Relaxed point defects in YBiGeO5 (Pbca)

Each is one defect in a periodic cell, named by the atoms that it adds and removes. Nearby atoms may have rearranged, and its site needn't be the most stable one. Unless it was free, the lattice is the bulk crystal's, which may come from another functional.

O in place of one Bi atom (Bi15Ge16O81Y16, charge +2, atomic moments summing to 0.9 μB), loosely relaxed in r2SCAN:
128
Lattice="-10.7029 0 0 0 0 -11.0656 0 -15.2741 0" pbc="T T T"
O -3.742 -13.371 -10.785
O -9.076 -13.31 -10.795
O -4.25 -5.607 -10.835
O -3.756 -8.478 -10.659
O -9.164 -8.371 -10.636
O -4.351 -1.037 -10.596
O -9.659 -0.917 -10.614
Ge -5.297 -9.099 -10.001
Ge -10.685 -9.043 -9.999
Ge -2.723 -1.473 -10.001
Ge -8.16 -1.566 -9.947
Y -7.926 -6.833 -9.567
Y -10.655 -14.457 -9.502
Y -5.324 -14.486 -9.506
Bi -2.9 -11.664 -9.455
Y -2.72 -6.821 -9.53
Bi -8.253 -11.629 -9.447
Bi -5.058 -3.986 -9.401
O -10.313 -10.592 -9.184
O -4.946 -10.634 -9.162
O -10.698 -4.828 -9.093
O -8.325 -3.096 -9.126
O -3.023 -2.987 -9.079
O -7.272 -0.377 -8.986
O -1.937 -0.292 -8.972
O -0.805 -7.95 -8.88
O -6.086 -7.947 -8.925
O -6.697 -12.959 -8.478
O -1.333 -12.947 -8.467
O -9.669 -5.442 -8.473
O -1.165 -5.251 -8.511
O -6.747 -5.322 -8.406
O -4.022 -12.969 -8.145
O -9.369 -12.941 -8.143
O -3.899 -5.298 -8.144
O -3.426 -7.933 -7.665
O -8.748 -7.862 -7.646
O -4.589 -0.36 -7.644
O -9.947 -0.348 -7.619
O -2.333 -10.678 -7.444
O -7.657 -10.622 -7.445
O -5.779 -3.058 -7.34
Bi -5.575 -11.648 -7.171
Bi -0.226 -11.631 -7.17
Bi -7.816 -3.867 -7.223
Y -7.996 -14.446 -7.107
Y -2.625 -14.44 -7.096
Y -5.378 -6.755 -7.061
O -0.328 -3.133 -7.144
Y -0.065 -6.983 -6.972
Bi -2.403 -3.743 -7.024
Ge -7.958 -9.07 -6.612
Ge -2.675 -9.132 -6.624
Ge -5.431 -1.46 -6.582
Ge -0.046 -1.479 -6.542
O -6.401 -8.508 -5.979
O -7.025 -0.975 -5.992
O -1.683 -0.993 -6.005
O -1.095 -8.636 -5.946
O -1.646 -5.66 -5.904
O -6.368 -13.369 -5.831
O -1.013 -13.343 -5.83
O -6.947 -5.575 -5.711
O -3.732 -9.589 -5.27
O -9.023 -9.538 -5.257
O -4.366 -1.985 -5.244
O -9.078 -14.266 -5.065
O -3.743 -14.344 -5.083
O -9.588 -6.686 -5.073
O -4.25 -6.694 -5.098
O -9.717 -1.815 -5.116
Ge -10.678 -13.786 -4.45
Ge -5.313 -13.797 -4.463
Ge -2.679 -6.135 -4.507
Ge -8.011 -6.177 -4.427
Y -5.265 -8.447 -3.97
Bi -10.552 -3.632 -3.986
Y -8.088 -0.759 -3.959
Y -2.75 -0.803 -3.957
Bi -8.248 -11.294 -3.899
Bi -2.896 -11.25 -3.899
Y -10.611 -8.5 -3.939
Bi -5.141 -3.636 -3.932
O -3.019 -4.545 -3.751
O -4.987 -12.23 -3.664
O -10.373 -12.226 -3.622
O -8.468 -4.687 -3.496
O -6.107 -14.978 -3.423
O -0.803 -14.942 -3.416
O -7.185 -7.307 -3.369
O -1.846 -7.268 -3.447
O -1.347 -2.322 -2.971
O -6.669 -9.971 -2.935
O -1.329 -9.937 -2.906
O -6.766 -2.351 -2.945
O -9.353 -9.988 -2.579
O -3.985 -9.909 -2.58
O -4.058 -2.35 -2.596
O -9.426 -2.458 -2.461
O -9.846 -7.309 -2.179
O -4.459 -7.165 -2.188
O -8.838 -14.97 -2.116
O -3.485 -14.981 -2.1
O -0.505 -4.68 -2.143
O -7.639 -12.285 -1.906
O -2.355 -12.241 -1.88
O -5.95 -4.616 -1.762
Bi -7.906 -3.695 -1.664
Bi -5.551 -11.283 -1.636
Bi -0.25 -11.288 -1.606
Y -7.948 -8.506 -1.576
Y -2.55 -8.401 -1.592
Bi -2.456 -3.651 -1.644
Y -5.429 -0.865 -1.558
Y -0.096 -0.815 -1.531
Ge -10.537 -6.022 -1.21
Ge -8.017 -13.821 -1.065
Ge -2.671 -13.809 -1.072
Ge -5.348 -6.177 -1.054
O -1.087 -14.326 -0.454
O -9.066 -5.148 -0.452
O -6.469 -14.436 -0.449
O -6.806 -6.894 -0.4
O -6.376 -9.627 -0.254
O -1.037 -9.531 -0.275
O -1.269 -6.595 -0.318
O -7.166 -2.171 -0.316
O -1.724 -1.936 -0.328

O in place of one Bi atom (Bi15Ge16O81Y16, charge -2, atomic moments summing to 0.8 μB), loosely relaxed in r2SCAN:
128
Lattice="-10.7029 0 0 0 0 -11.0656 0 -15.2741 0" pbc="T T T"
O -3.679 -13.347 -10.76
O -4.261 -5.656 -10.808
O -9.025 -13.327 -10.744
O -3.781 -8.562 -10.652
O -9.11 -8.627 -10.615
O -9.635 -0.902 -10.586
O -4.295 -0.95 -10.588
Ge -10.69 -9.106 -9.983
Ge -5.351 -9.091 -9.996
Ge -8.065 -1.492 -9.995
Ge -2.699 -1.47 -9.982
Y -10.633 -14.47 -9.476
Y -5.298 -14.463 -9.496
Y -8.139 -6.761 -9.53
Y -2.789 -6.826 -9.544
O -0.685 -4.675 -9.531
Bi -8.257 -11.627 -9.411
Bi -2.897 -11.636 -9.439
Bi -5.161 -3.962 -9.345
O -8.118 -3.116 -9.344
O -10.391 -10.675 -9.163
O -4.996 -10.657 -9.185
O -3.037 -2.963 -9.082
O -0.811 -7.931 -8.964
O -6.153 -7.966 -8.923
O -7.274 -0.299 -8.948
O -1.907 -0.289 -8.943
O -6.682 -12.945 -8.466
O -6.689 -5.316 -8.477
O -1.395 -5.209 -8.525
O -1.337 -12.946 -8.446
O -4.01 -12.953 -8.139
O -9.369 -12.949 -8.108
O -9.333 -5.534 -8.074
O -3.971 -5.304 -8.127
O -8.88 -8.125 -7.711
O -3.48 -7.974 -7.678
O -9.933 -0.341 -7.599
O -4.589 -0.301 -7.619
O -7.664 -10.727 -7.365
O -2.355 -10.685 -7.41
Bi -8.092 -4.009 -7.378
O -5.67 -3.046 -7.367
Bi -5.562 -11.633 -7.159
O -0.327 -3.112 -7.163
Y -7.969 -14.458 -7.073
Y -2.623 -14.445 -7.075
Bi -0.235 -11.626 -7.144
Y -0.009 -6.835 -7.099
Y -5.444 -6.739 -7.099
Bi -2.412 -3.791 -7.081
Ge -7.989 -9.134 -6.606
Ge -2.666 -9.106 -6.616
Ge -5.402 -1.482 -6.59
Ge -0.037 -1.488 -6.529
O -6.424 -8.569 -5.993
O -1.07 -8.63 -6.004
O -6.969 -0.922 -5.963
O -1.642 -0.93 -5.969
O -1.689 -5.701 -5.939
O -6.351 -13.339 -5.827
O -1.007 -13.348 -5.809
O -7.017 -5.662 -5.812
O -9.028 -9.596 -5.227
O -3.714 -9.571 -5.249
O -4.349 -1.893 -5.208
O -9.635 -6.714 -5.078
O -4.3 -6.682 -5.102
O -9.692 -1.841 -5.134
O -9.065 -14.292 -5.046
O -3.719 -14.298 -5.047
Ge -5.311 -13.791 -4.453
Ge -8.054 -6.148 -4.475
Ge -2.706 -6.143 -4.533
Ge -10.659 -13.802 -4.439
Y -10.645 -8.476 -3.995
Y -5.3 -8.43 -3.977
Bi -8.237 -11.277 -3.887
Bi -2.913 -11.26 -3.898
Bi -10.464 -3.647 -3.891
Bi -5.152 -3.637 -3.898
Y -8.071 -0.825 -3.928
Y -2.734 -0.828 -3.939
O -5.018 -12.214 -3.657
O -2.99 -4.584 -3.701
O -10.361 -12.227 -3.64
O -8.41 -4.644 -3.568
O -1.904 -7.318 -3.5
O -6.127 -14.923 -3.39
O -0.781 -14.938 -3.384
O -7.257 -7.309 -3.409
O -1.334 -9.961 -2.929
O -6.686 -9.943 -2.923
O -6.692 -2.335 -2.938
O -1.33 -2.32 -2.922
O -9.355 -9.979 -2.588
O -4.01 -9.939 -2.598
O -4.013 -2.33 -2.59
O -9.365 -2.343 -2.54
O -10.026 -7.393 -2.154
O -4.498 -7.269 -2.172
O -8.812 -14.925 -2.1
O -3.449 -14.945 -2.101
O -7.678 -12.225 -1.85
O -2.333 -12.236 -1.877
O -0.392 -4.651 -1.948
O -5.697 -4.613 -1.892
Bi -0.219 -11.265 -1.616
Bi -5.579 -11.245 -1.61
Y -2.575 -8.421 -1.599
Bi -2.426 -3.666 -1.62
Y -5.401 -0.835 -1.557
Y -8.012 -8.404 -1.547
Bi -7.823 -3.658 -1.544
Y -0.051 -0.846 -1.522
Ge -2.626 -13.8 -1.058
Ge -5.317 -6.159 -1.076
Ge -7.978 -13.797 -1.044
Ge -10.679 -6.154 -1.05
O -6.381 -14.292 -0.452
O -1.571 -6.715 -0.462
O -1.043 -14.31 -0.439
O -6.829 -6.793 -0.444
O -7.053 -1.82 -0.369
O -6.41 -9.606 -0.272
O -1.05 -9.595 -0.268
O -1.704 -1.906 -0.316
O -9.344 -5.763 -0.016

O in place of one Ge atom (Bi16Ge15O81Y16, charge +2, atomic moments summing to 1.7 μB), loosely relaxed in r2SCAN:
128
Lattice="-10.7029 0 0 0 0 -11.0656 0 -15.2741 0" pbc="T T T"
O -9.685 -5.68 -10.772
O -4.326 -5.714 -10.76
O -9.004 -13.404 -10.702
O -3.638 -13.366 -10.735
O -9.082 -8.596 -10.605
O -3.697 -8.62 -10.583
O -4.295 -0.954 -10.618
O -9.677 -1.021 -10.54
Ge -10.668 -9.093 -10.004
Ge -5.3 -9.107 -9.994
Ge -8.055 -1.508 -9.983
Ge -2.726 -1.515 -10.005
Y -5.318 -14.435 -9.55
Y -10.619 -14.497 -9.456
Y -8.079 -6.809 -9.503
Y -2.721 -6.807 -9.498
Bi -8.252 -11.652 -9.447
Bi -2.947 -11.59 -9.371
Bi -10.472 -3.99 -9.427
Bi -5.146 -4.021 -9.422
O -8.338 -3.066 -9.168
O -3.05 -3.055 -9.168
O -4.971 -10.655 -9.129
O -10.378 -10.649 -9.134
O -0.769 -7.95 -8.953
O -1.897 -0.379 -8.956
O -7.297 -0.285 -8.973
O -6.123 -7.969 -8.945
O -6.705 -12.948 -8.464
O -1.332 -5.304 -8.465
O -1.403 -13.105 -8.359
O -6.691 -5.336 -8.441
O -9.399 -12.855 -8.08
O -4.052 -12.939 -8.101
O -9.367 -5.324 -8.136
O -4.013 -5.314 -8.118
O -4.715 -0.337 -7.676
O -8.789 -7.952 -7.64
O -3.415 -7.946 -7.63
O -9.915 -0.291 -7.573
O -2.151 -10.614 -7.468
O -7.713 -10.664 -7.402
O -5.747 -3.057 -7.395
O -0.331 -3.026 -7.383
Bi -2.448 -4.012 -7.154
Y -2.787 -14.605 -7.144
Y -7.973 -14.441 -7.145
Bi -5.621 -11.646 -7.118
Y -5.388 -6.812 -7.086
Y -0.042 -6.799 -7.089
Bi -7.824 -4.037 -7.131
Bi -10.678 -11.226 -7.03
O -1.158 -13.074 -6.884
Ge -7.933 -9.072 -6.6
Ge -2.594 -9.1 -6.6
Ge -5.487 -1.492 -6.593
Ge -0.042 -1.47 -6.561
O -6.337 -8.616 -6.006
O -0.981 -8.634 -5.999
O -7.056 -0.934 -5.974
O -1.635 -0.926 -5.974
O -6.461 -13.362 -5.782
O -6.999 -5.725 -5.808
O -1.658 -5.733 -5.835
O -3.645 -9.604 -5.26
O -8.982 -9.515 -5.224
O -9.701 -1.901 -5.185
O -4.395 -1.911 -5.25
O -3.758 -14.34 -5.086
O -9.644 -6.659 -5.062
O -4.291 -6.683 -5.051
O -9.243 -14.282 -4.86
O -10.593 -14.167 -4.563
Ge -5.345 -13.818 -4.459
Ge -2.702 -6.162 -4.46
Ge -8.052 -6.172 -4.443
O -10.665 -11.704 -3.989
Y -5.262 -8.471 -3.975
Y -2.808 -0.883 -4.002
Bi -2.872 -11.312 -3.909
Bi -8.282 -11.221 -3.898
Y -10.628 -8.425 -3.947
Bi -10.474 -3.651 -3.882
Bi -5.135 -3.686 -3.911
Y -8.08 -0.912 -3.887
O -0.374 -15.093 -3.694
O -5.01 -12.256 -3.663
O -2.994 -4.574 -3.68
O -8.359 -4.608 -3.622
O -6.132 -14.986 -3.411
O -7.228 -7.334 -3.417
O -1.896 -7.32 -3.412
O -6.688 -9.981 -2.957
O -1.327 -9.959 -2.938
O -6.68 -2.366 -2.915
O -1.323 -2.261 -2.931
O -4.004 -9.995 -2.606
O -9.355 -9.917 -2.567
O -4.023 -2.329 -2.631
O -9.353 -2.376 -2.541
O -3.353 -14.979 -2.131
O -9.891 -7.275 -2.116
O -4.567 -7.349 -2.094
O -8.785 -15.016 -2.041
O -2.303 -12.251 -1.87
O -7.756 -12.239 -1.865
O -5.656 -4.621 -1.895
O -0.375 -4.593 -1.88
Bi -5.582 -11.299 -1.648
Bi -0.224 -11.269 -1.638
Y -2.627 -8.472 -1.554
Bi -7.773 -3.7 -1.598
Bi -2.46 -3.636 -1.642
Y -5.395 -0.841 -1.556
Y -7.944 -8.447 -1.548
Y -0.005 -0.898 -1.467
Ge -5.366 -6.179 -1.059
Ge -0.032 -6.154 -1.063
Ge -7.985 -13.809 -1.048
Ge -2.603 -13.811 -1.043
O -6.37 -14.29 -0.488
O -0.998 -14.339 -0.474
O -6.961 -6.667 -0.452
O -1.599 -6.724 -0.455
O -6.337 -9.582 -0.294
O -0.996 -9.635 -0.293
O -1.654 -1.969 -0.284
O -7.02 -1.92 -0.299

O in place of one Ge atom (Bi16Ge15O81Y16, charge +4), loosely relaxed in r2SCAN:
128
Lattice="-10.7029 0 0 0 0 -11.0656 0 -15.2741 0" pbc="T T T"
O -3.749 -13.235 -11.012
O -9.114 -13.258 -10.893
O -9.67 -5.679 -10.795
O -4.311 -5.707 -10.751
O -9.053 -8.615 -10.591
O -3.679 -8.624 -10.592
O -9.645 -0.917 -10.557
O -4.261 -0.913 -10.636
Ge -10.654 -9.125 -10.017
Ge -5.295 -9.089 -10.03
Ge -8.063 -1.479 -9.961
Ge -2.71 -1.447 -9.941
Y -10.686 -14.412 -9.484
Y -5.302 -14.443 -9.549
Bi -2.848 -11.651 -9.518
Y -8.078 -6.8 -9.485
Y -2.715 -6.795 -9.49
Bi -8.283 -11.638 -9.438
Bi -10.487 -3.996 -9.422
Bi -5.134 -3.976 -9.409
O -4.953 -10.665 -9.203
O -10.33 -10.651 -9.105
O -8.403 -3.021 -9.129
O -3.054 -2.981 -9.094
O -6.111 -7.968 -8.962
O -0.753 -7.955 -8.986
O -7.272 -0.287 -8.934
O -1.938 -0.225 -8.938
O -6.693 -5.306 -8.439
O -1.338 -5.306 -8.44
O -6.661 -12.999 -8.321
O -1.345 -12.964 -8.293
O -4.019 -12.937 -8.285
O -9.374 -12.927 -8.143
O -9.375 -5.324 -8.126
O -4.022 -5.282 -8.102
O -2.228 -10.51 -7.665
O -4.58 -0.316 -7.717
O -8.769 -7.98 -7.603
O -3.423 -7.911 -7.583
O -9.935 -0.243 -7.602
O -7.525 -10.61 -7.545
O -5.828 -2.927 -7.455
O -0.396 -2.954 -7.407
Bi -5.515 -11.541 -7.26
Y -8.005 -14.417 -7.154
Y -2.775 -14.354 -7.054
Bi -0.315 -11.512 -7.11
Y -5.389 -6.785 -7.089
Y -0.034 -6.828 -7.098
Bi -7.824 -4.013 -7.14
Bi -2.448 -4.008 -7.127
Ge -7.872 -9.121 -6.635
Ge -2.58 -9.103 -6.629
Ge -5.414 -1.405 -6.614
Ge -0.073 -1.411 -6.583
O -0.975 -8.677 -6.001
O -6.305 -8.616 -5.995
O -6.904 -0.699 -5.907
O -1.591 -0.724 -5.936
O -6.957 -5.705 -5.773
O -1.585 -5.732 -5.782
O -2.077 -12.389 -5.482
O -8.862 -9.8 -5.268
O -3.602 -9.73 -5.266
O -4.362 -2.025 -5.309
O -4.174 -14.462 -5.226
O -6.933 -12.87 -5.191
O -9.709 -1.889 -5.222
O -9.567 -6.809 -5.086
O -9.405 -14.564 -4.971
O -4.231 -6.738 -5.05
O -10.599 -14.154 -4.564
Ge -8.025 -6.208 -4.442
Ge -2.65 -6.193 -4.438
Ge -5.53 -13.759 -4.349
Y -2.899 -0.911 -4.062
Y -10.596 -8.473 -3.978
Y -5.236 -8.442 -3.98
Bi -8.166 -11.308 -3.868
Bi -2.86 -11.309 -3.944
Bi -5.131 -3.755 -3.905
Bi -10.489 -3.653 -3.878
Y -8.049 -0.967 -3.877
O -10.018 -12.17 -3.808
O -0.44 -14.892 -3.624
O -4.747 -12.339 -3.555
O -8.41 -4.676 -3.598
O -3.001 -4.639 -3.621
O -7.209 -7.388 -3.411
O -1.865 -7.4 -3.418
O -6.242 -14.928 -3.262
O -6.578 -10.161 -3.125
O -1.284 -10.112 -3.107
O -1.345 -2.239 -2.951
O -6.68 -2.406 -2.918
O -3.942 -10.024 -2.589
O -9.273 -9.948 -2.576
O -4.043 -2.362 -2.646
O -9.364 -2.387 -2.545
O -3.416 -15.025 -2.233
O -2.166 -12.408 -2.2
O -8.858 -14.997 -2.131
O -4.55 -7.379 -2.079
O -9.917 -7.323 -2.113
O -7.558 -12.352 -2.05
O -5.678 -4.658 -1.895
O -0.39 -4.61 -1.914
Bi -0.125 -11.361 -1.742
Bi -5.487 -11.35 -1.586
Bi -7.78 -3.727 -1.586
Bi -2.469 -3.607 -1.621
Y -2.573 -8.463 -1.526
Y -7.963 -8.413 -1.514
Y -5.408 -0.886 -1.527
Y -0.022 -0.915 -1.45
Ge -2.645 -13.844 -1.195
Ge -8.02 -13.842 -1.108
Ge -0.031 -6.157 -1.073
Ge -5.346 -6.195 -1.042
O -1.069 -14.329 -0.54
O -1.599 -6.713 -0.457
O -6.46 -14.332 -0.442
O -0.933 -9.669 -0.358
O -6.294 -9.585 -0.374
O -6.944 -6.69 -0.435
O -7.035 -1.948 -0.274
O -1.639 -1.947 -0.221

O in place of one Ge atom (Bi16Ge15O81Y16, charge -2), loosely relaxed in r2SCAN:
128
Lattice="-10.7029 0 0 0 0 -11.0656 0 -15.2741 0" pbc="T T T"
O -3.653 -13.423 -10.785
O -9.681 -5.665 -10.757
O -4.319 -5.7 -10.751
O -9.012 -13.391 -10.741
O -9.087 -8.564 -10.605
O -3.739 -8.559 -10.58
O -9.681 -1.014 -10.582
O -4.302 -0.98 -10.617
Ge -10.665 -9.113 -9.964
Ge -5.316 -9.108 -9.982
Ge -8.068 -1.477 -10.001
Ge -2.703 -1.457 -10.003
Y -10.64 -14.444 -9.49
Y -5.295 -14.437 -9.513
Bi -2.87 -11.639 -9.491
Y -8.095 -6.812 -9.5
Y -2.706 -6.8 -9.497
Bi -8.333 -11.629 -9.371
Bi -10.479 -3.963 -9.407
Bi -5.118 -3.988 -9.423
O -8.349 -3.043 -9.181
O -2.998 -3.022 -9.181
O -10.327 -10.618 -9.078
O -4.973 -10.641 -9.129
O -7.271 -0.316 -8.955
O -1.908 -0.283 -8.977
O -6.135 -7.947 -8.942
O -0.725 -7.883 -8.945
O -1.323 -12.947 -8.521
O -6.687 -5.303 -8.459
O -6.691 -12.966 -8.437
O -1.329 -5.282 -8.445
O -4.033 -12.939 -8.193
O -9.378 -12.992 -8.092
O -9.365 -5.29 -8.114
O -4.009 -5.279 -8.113
O -4.607 -0.32 -7.664
O -2.207 -10.484 -7.648
O -8.768 -7.917 -7.622
O -3.442 -7.885 -7.635
O -9.929 -0.303 -7.608
O -7.638 -10.653 -7.405
O -5.714 -3.01 -7.434
O -0.333 -2.987 -7.395
Bi -5.574 -11.644 -7.158
Bi -7.8 -3.986 -7.153
Y -7.972 -14.456 -7.097
Y -2.678 -14.377 -7.076
Y -5.406 -6.805 -7.09
Y -0.044 -6.802 -7.074
Bi -2.429 -3.953 -7.146
Bi -0.4 -11.695 -6.977
Ge -7.98 -9.101 -6.587
Ge -2.627 -9.079 -6.637
Ge -5.375 -1.468 -6.582
Ge -0.038 -1.421 -6.524
O -1.7 -0.997 -6.051
O -6.393 -8.567 -5.988
O -1.071 -8.549 -5.962
O -1.917 -12.719 -5.871
O -6.947 -0.955 -5.941
O -6.466 -13.342 -5.767
O -6.987 -5.682 -5.808
O -1.637 -5.668 -5.803
O -3.671 -9.657 -5.324
O -9.065 -9.532 -5.254
O -4.311 -2.032 -5.265
O -9.644 -2.016 -5.246
O -3.894 -14.544 -5.107
O -4.265 -6.708 -5.07
O -9.628 -6.649 -5.053
O -10.561 -14.706 -4.993
O -9.11 -14.356 -4.977
Ge -5.371 -13.834 -4.452
Ge -2.694 -6.161 -4.454
Ge -8.031 -6.169 -4.446
Bi -8.473 -11.371 -3.959
Bi -2.736 -11.377 -3.968
Y -5.255 -8.525 -3.971
Y -2.716 -0.874 -4.032
Y -10.632 -8.458 -3.932
Bi -10.46 -3.683 -3.88
Bi -5.132 -3.676 -3.889
Y -8.116 -0.863 -3.913
O -0.356 -15.227 -3.729
O -4.903 -12.296 -3.691
O -10.501 -11.979 -3.715
O -8.339 -4.609 -3.618
O -3.023 -4.596 -3.643
O -6.185 -14.945 -3.358
O -7.2 -7.309 -3.408
O -1.87 -7.278 -3.387
O -6.69 -9.972 -2.976
O -1.336 -9.871 -2.869
O -6.677 -2.344 -2.911
O -1.327 -2.332 -2.932
O -9.324 -9.88 -2.577
O -4.012 -9.935 -2.603
O -9.354 -2.379 -2.565
O -4.011 -2.325 -2.621
O -3.337 -14.999 -2.161
O -9.877 -7.259 -2.112
O -4.556 -7.297 -2.12
O -8.722 -15.072 -2.001
O -7.727 -12.281 -1.936
O -2.315 -12.241 -1.859
O -0.351 -4.589 -1.858
O -5.663 -4.59 -1.844
Bi -5.551 -11.256 -1.733
Bi -0.17 -11.298 -1.717
Y -7.932 -8.484 -1.565
Bi -7.779 -3.665 -1.596
Bi -2.45 -3.628 -1.62
Y -5.394 -0.82 -1.566
Y -0.006 -0.82 -1.577
Y -2.617 -8.499 -1.546
Ge -7.964 -13.804 -1.053
Ge -2.595 -13.814 -1.086
Ge -5.363 -6.171 -1.05
Ge -0.025 -6.157 -1.048
O -6.366 -14.31 -0.455
O -0.992 -14.339 -0.52
O -1.613 -6.667 -0.451
O -6.955 -6.665 -0.442
O -6.343 -9.572 -0.288
O -7.002 -1.928 -0.288
O -1.656 -1.918 -0.308
O -1.053 -9.559 -0.217

O in place of one Ge atom (Bi16Ge15O81Y16, charge -4), loosely relaxed in r2SCAN:
128
Lattice="-10.7029 0 0 0 0 -11.0656 0 -15.2741 0" pbc="T T T"
O -3.576 -13.482 -10.871
O -9.049 -13.381 -10.756
O -4.307 -5.671 -10.791
O -9.68 -5.665 -10.7
O -9.082 -8.563 -10.598
O -3.737 -8.498 -10.611
O -9.678 -1.036 -10.552
O -4.343 -1.025 -10.618
Ge -10.669 -9.109 -9.967
Ge -5.285 -9.118 -10.011
Ge -8.064 -1.481 -9.987
Ge -2.734 -1.443 -9.986
Y -5.227 -14.429 -9.594
Bi -2.798 -11.818 -9.624
Y -8.087 -6.797 -9.491
Y -2.703 -6.772 -9.497
Y -10.63 -14.489 -9.444
Bi -8.333 -11.632 -9.41
Bi -5.12 -3.988 -9.427
Bi -10.475 -3.883 -9.325
O -4.899 -10.682 -9.248
O -3.015 -3.033 -9.188
O -10.336 -10.618 -9.089
O -8.319 -3.033 -9.132
O -7.191 -0.326 -9.01
O -6.117 -7.984 -8.944
O -0.718 -7.869 -8.948
O -1.928 -0.348 -8.887
O -1.298 -13.005 -8.459
O -6.637 -12.93 -8.536
O -6.681 -5.322 -8.45
O -1.323 -5.249 -8.427
O -3.987 -12.982 -8.235
O -9.339 -12.976 -8.116
O -3.999 -5.291 -8.134
O -9.367 -5.243 -8.045
O -2.188 -10.499 -7.673
O -4.584 -0.322 -7.681
O -8.76 -7.905 -7.625
O -3.425 -7.896 -7.642
O -9.813 -0.363 -7.641
O -7.59 -10.627 -7.466
O -5.646 -3.036 -7.426
O -0.416 -2.848 -7.405
Y -7.878 -14.436 -7.186
Bi -5.497 -11.636 -7.249
Y -5.388 -6.809 -7.103
Y -0.047 -6.787 -7.073
Bi -7.767 -3.96 -7.11
Bi -2.414 -3.883 -7.144
Y -2.662 -14.417 -7.013
Bi -0.408 -11.697 -6.975
Ge -2.606 -9.107 -6.657
Ge -7.965 -9.109 -6.61
Ge -5.347 -1.47 -6.595
Ge -10.62 -1.302 -6.378
O -6.39 -8.563 -5.988
O -1.06 -8.542 -5.968
O -6.944 -0.982 -6.018
O -6.387 -13.292 -5.866
O -1.598 -0.908 -5.875
O -1.917 -12.706 -5.841
O -6.965 -5.697 -5.792
O -1.633 -5.65 -5.801
O -9.509 -2.334 -5.371
O -3.647 -9.66 -5.324
O -9.059 -9.552 -5.287
O -8.911 -14.288 -5.199
O -4.31 -2.006 -5.25
O -3.927 -14.522 -5.111
O -9.617 -6.681 -5.06
O -4.258 -6.723 -5.083
O -10.102 -15.149 -4.943
Ge -5.403 -13.809 -4.467
Ge -2.696 -6.157 -4.462
Ge -8.026 -6.184 -4.447
Bi -8.464 -11.383 -3.972
Bi -2.727 -11.416 -3.954
Y -5.245 -8.54 -3.975
Y -8.198 -0.806 -4.036
Y -10.622 -8.466 -3.936
Bi -10.493 -3.723 -3.897
Bi -5.146 -3.631 -3.89
Y -2.763 -0.745 -3.864
O -4.945 -12.251 -3.728
O -10.488 -11.978 -3.731
O -8.371 -4.636 -3.628
O -3.046 -4.609 -3.633
O -6.31 -14.898 -3.434
O -7.202 -7.326 -3.405
O -1.862 -7.274 -3.398
O -6.683 -9.975 -2.978
O -6.74 -2.327 -2.966
O -1.345 -2.346 -2.971
O -1.332 -9.87 -2.882
O -1.415 -14.786 -2.688
O -9.319 -9.872 -2.602
O -4.008 -9.931 -2.59
O -9.418 -2.346 -2.618
O -4.048 -2.314 -2.575
O -8.803 -15.024 -2.063
O -3.837 -14.807 -2.143
O -9.88 -7.251 -2.093
O -4.555 -7.278 -2.141
O -7.754 -12.253 -1.93
O -5.728 -4.589 -1.865
O -2.307 -12.222 -1.827
O -0.324 -4.569 -1.798
Bi -5.541 -11.276 -1.744
Bi -0.188 -11.32 -1.734
Y -7.929 -8.496 -1.563
Y -2.608 -8.485 -1.555
Bi -7.853 -3.621 -1.641
Bi -2.451 -3.615 -1.625
Y -5.516 -0.795 -1.599
Y -0.083 -0.768 -1.557
Ge -2.48 -13.954 -1.311
Ge -8.024 -13.795 -1.083
Ge -5.374 -6.153 -1.072
Ge -0.006 -6.143 -1.007
O -6.439 -14.305 -0.463
O -6.944 -6.684 -0.431
O -1.605 -6.664 -0.443
O -6.33 -9.567 -0.311
O -7.052 -1.953 -0.303
O -1.698 -1.906 -0.301
O -1.056 -14.337 -0.247
O -1.039 -9.543 -0.237
